Relaxed structures: SnS2

In SnS2, one Sn atom in 12 (site 1 of 2) was replaced by B, Y or Lu. All runs used one cell of 36 atoms, in which the atoms and the lattice relaxed.

B substituting for Sn (site 1 of 2) in SnS2 (R-3m), 1 in 12, spin-polarized, relaxed in r2SCAN+rVV10:
36
Lattice="-3.6526 -6.2532 0.0937 -3.7237 6.2945 -0.007 0.2501 -4.0308 -17.7884" pbc="T T T"
B -0.647 -4.027 -17.654
Sn -1.485 -1.142 -17.492
S -3.429 -8.896 -16.466
S -1.805 -5.008 -16.4
S -3.605 -1.94 -16.303
S -5.344 -5.238 -16.22
S -3.525 -6.206 -13.302
S -5.383 -3.051 -13.294
S -1.704 -3.063 -13.336
S -3.564 0.084 -13.34
Sn -1.669 -5.149 -11.858
Sn -3.532 -2.002 -11.856
Sn -3.498 -8.28 -11.807
Sn -5.36 -5.13 -11.812
S -3.502 -4.092 -10.379
S -1.675 -0.955 -10.422
S -5.366 -0.936 -10.382
S -3.539 2.191 -10.425
S -1.627 -3.032 -7.378
S -3.49 0.125 -7.375
S -3.451 -6.15 -7.331
S -5.308 -3.001 -7.347
Sn -1.631 1.169 -5.95
Sn -3.49 4.314 -5.962
Sn -3.459 -1.961 -5.9
Sn -5.318 1.191 -5.887
S -1.6 -0.924 -4.462
S -3.443 2.248 -4.466
S -3.435 -4.041 -4.42
S -5.292 -0.893 -4.419
S -5.396 1.32 -1.632
S -3.892 -2.197 -1.369
S -1.93 0.892 -1.269
S -3.664 4.951 -0.878
Sn -1.78 -3.061 -0.12
Sn -4.036 -0.001 -0.051

B substituting for Sn (site 1 of 2) in SnS2 (R-3m), 1 in 12, spin-polarized, relaxed in rVV10:
36
Lattice="-3.7425 -6.3936 0.0872 -3.7988 6.4261 -0.0059 0.2421 -4.1257 -17.4122" pbc="T T T"
B -0.677 -4.128 -17.3
Sn -1.482 -1.186 -17.067
S -3.519 -9.176 -16.101
S -1.822 -5.128 -16.039
S -3.706 -1.969 -15.925
S -5.443 -5.371 -15.796
S -3.609 -6.352 -13.073
S -5.505 -3.126 -13.06
S -1.751 -3.132 -13.099
S -3.645 0.082 -13.101
Sn -3.591 -8.467 -11.551
Sn -5.49 -5.251 -11.555
Sn -1.715 -5.264 -11.595
Sn -3.616 -2.053 -11.593
S -3.592 -4.193 -10.095
S -5.493 -0.967 -10.095
S -1.719 -0.98 -10.134
S -3.62 2.233 -10.136
S -5.444 -3.08 -7.255
S -1.686 -3.109 -7.282
S -3.586 0.117 -7.276
S -3.556 -6.296 -7.237
Sn -3.558 -2.017 -5.778
Sn -5.456 1.202 -5.766
Sn -1.686 1.185 -5.825
Sn -3.582 4.395 -5.84
S -3.539 -4.144 -4.275
S -1.66 -0.959 -4.312
S -5.435 -0.925 -4.273
S -3.533 2.293 -4.316
S -5.536 1.31 -1.655
S -3.981 -2.241 -1.396
S -1.97 0.924 -1.279
S -3.744 5.111 -0.946
Sn -5.556 3.347 -0.222
Sn -4.118 -0.006 -0.034

Y substituting for Sn (site 1 of 2) in SnS2 (R-3m), 1 in 12, spin-polarized, relaxed in r2SCAN+rVV10:
{"group": "R-3m", "cell": {"a": 7.371, "c": 53.213}, "sites": [["S", "6c", 0, 0, 0.1387], ["S", "6c", 0, 0, 0.2492], ["S", "6c", 0, 0, 0.3608], ["S", "18h", 0.0004, 0.5002, 0.7506], ["S", "18h", 0.0006, 0.5003, 0.1387], ["S", "18h", 0.0157, 0.5078, 0.3616], ["Sn", "6c", 0, 0, 0.4446], ["Sn", "9e", 0, 0.5, 0], ["Sn", "18h", 0.0002, 0.5001, 0.4447], ["Y", "3a", 0, 0, 0]]}

Y substituting for Sn (site 1 of 2) in SnS2 (R-3m), 1 in 12, spin-polarized, relaxed in rVV10:
{"group": "R-3m", "cell": {"a": 7.544, "c": 51.748}, "sites": [["S", "6c", 0, 0, 0.1401], ["S", "6c", 0, 0, 0.2502], ["S", "6c", 0, 0, 0.362], ["S", "18h", 0.0003, 0.5002, 0.7495], ["S", "18h", 0.0007, 0.5003, 0.1401], ["S", "18h", 0.0132, 0.5066, 0.3625], ["Sn", "6c", 0, 0, 0.4447], ["Sn", "9e", 0, 0.5, 0], ["Sn", "18h", 0.0001, 0.5, 0.4449], ["Y", "3a", 0, 0, 0]]}

Lu substituting for Sn (site 1 of 2) in SnS2 (R-3m), 1 in 12, spin-polarized, relaxed in r2SCAN+rVV10:
{"group": "R-3m", "cell": {"a": 7.365, "c": 52.944}, "sites": [["Lu", "3a", 0, 0, 0], ["S", "6c", 0, 0, 0.1385], ["S", "6c", 0, 0, 0.2497], ["S", "6c", 0, 0, 0.3609], ["S", "18h", 0.0005, 0.5002, 0.7501], ["S", "18h", 0.0005, 0.5003, 0.1385], ["S", "18h", 0.0096, 0.5048, 0.3612], ["Sn", "6c", 0, 0, 0.4442], ["Sn", "9e", 0, 0.5, 0], ["Sn", "18h", 0.0001, 0.5, 0.4443]]}

Lu substituting for Sn (site 1 of 2) in SnS2 (R-3m), 1 in 12, spin-polarized, relaxed in rVV10:
{"group": "R-3m", "cell": {"a": 7.537, "c": 51.579}, "sites": [["Lu", "3a", 0, 0, 0], ["S", "6c", 0, 0, 0.1399], ["S", "6c", 0, 0, 0.2507], ["S", "6c", 0, 0, 0.362], ["S", "18h", 0.0005, 0.5002, 0.7491], ["S", "18h", 0.0006, 0.5003, 0.1399], ["S", "18h", 0.0079, 0.5039, 0.3621], ["Sn", "6c", 0, 0, 0.4444], ["Sn", "9e", 0, 0.5, 0], ["Sn", "18h", 0.0001, 0.5001, 0.4445]]}
